Relaxed surfaces of SiFN (R3m)

Miller indices refer to the conventional cell with roughly a = 2.9 Å, c = 14.2 Å. A slab's termination, or an adsorbate's site, needn't be the most stable one. Unless it was free, the lattice is the bulk crystal's, which may come from another functional.

A (0001) slab (3 F, 3 N and 3 Si atoms), relaxed in r2SCAN+rVV10 with the first 3 atoms held:
9
Lattice="2.8941 0 0 -1.4471 2.5064 0 0 0 25.113" pbc="T T F"
N 0 1.671 11.537
Si 0 0 11.977
F 0 0 13.576
N 0 0 6.657
Si 1.447 0.835 7.137
F 1.447 0.835 8.716
N 1.447 0.835 16.372
Si 0 1.671 16.853
F 0 1.671 18.431

A (11-20) slab (10 F, 10 N and 10 Si atoms), relaxed in r2SCAN+rVV10 with the first 12 atoms held:
30
Lattice="5.0127 0 0 1.6709 4.6771 0 0 0 26.7435" pbc="T T F"
F 2.506 1.56 11.201
N 5.848 4.198 11.201
Si 4.177 4.638 11.201
F 5.013 1.56 12.648
N 3.342 4.198 12.648
Si 1.671 4.638 12.648
F 2.506 1.56 14.095
N 5.848 4.198 14.095
Si 4.177 4.638 14.095
F 5.013 1.56 15.542
N 3.342 4.198 15.542
Si 1.671 4.638 15.542
F 0.933 2.345 6.072
N 3.287 3.442 7.005
Si 1.824 2.797 7.269
F 2.157 1.296 8
Si 4.137 3.982 8.245
N 5.829 3.732 8.384
F 4.804 1.368 9.447
Si 1.645 4.475 9.698
N 3.342 4.14 9.788
N 5.848 4.14 16.955
Si 4.151 4.475 17.046
F 2.297 1.368 17.296
N 3.323 3.732 18.359
Si 1.631 3.982 18.499
F 4.663 1.296 18.743
Si 4.33 2.797 19.474
N 5.793 3.442 19.738
F 3.439 2.345 20.672

A (1 0 -1 10) slab (10 F, 10 N and 10 Si atoms), relaxed in r2SCAN+rVV10 with the first 12 atoms held:
30
Lattice="2.8941 0 0 0 9.5746 0 0 0 26.9261" pbc="T T F"
N 1.447 4.869 11.496
F 0 9.51 11.757
Si 1.447 6.542 11.928
N 0 7.056 12.72
F 1.447 2.122 12.982
Si 0 8.729 13.153
N 1.447 9.243 13.944
F 0 4.309 14.206
Si 1.447 1.341 14.377
N 0 1.855 15.169
F 1.447 6.496 15.43
Si 0 3.528 15.601
F 1.447 2.799 7.871
F 0 8.098 7.948
N 1.447 0.501 9.121
Si 0 9.151 9.117
Si 1.447 2.222 9.342
F 0 5.24 9.318
N 0 2.756 10.124
F 1.447 7.342 10.508
Si 0 4.393 10.672
N 1.447 4.037 16.381
F 0 8.67 16.587
Si 1.447 5.725 16.839
N 0 6.223 17.606
Si 0 7.946 18.029
F 1.447 1.444 18.378
N 1.447 8.383 18.797
Si 1.447 0.41 19.626
N 0 0.618 20.44

A (10-17) slab (10 F, 10 N and 10 Si atoms), relaxed in r2SCAN+rVV10 with the first 14 atoms held:
30
Lattice="2.8941 0 0 -1.4471 7.4884 0 0 0 29.9228" pbc="T T F"
F 1.447 6.846 11.556
N 1.447 4.268 12.105
Si 1.447 5.848 12.805
F 1.447 1.315 13.122
N 0 6.225 13.67
Si 1.447 0.317 14.371
F 0 3.273 14.687
N 0 0.694 15.236
Si 0 2.274 15.936
F 1.447 5.23 16.252
N 1.447 2.652 16.801
Si 1.447 4.231 17.501
F 0 7.188 17.818
N 0 4.609 18.367
F 1.447 6.251 7.339
F 1.447 2.912 8.289
Si 1.447 6.938 8.761
N 1.447 0.37 8.981
Si 1.447 1.986 9.576
F 0 4.899 9.995
N 0 2.353 10.459
Si 0 3.872 11.259
Si 0 6.217 19.089
N 1.447 6.394 19.966
N 1.447 2.646 20.889
Si 1.447 5.765 21.619
Si 0 3.099 21.651
N 0 4.872 21.807
F 1.447 7.03 22.55
F 0 2.52 23.126
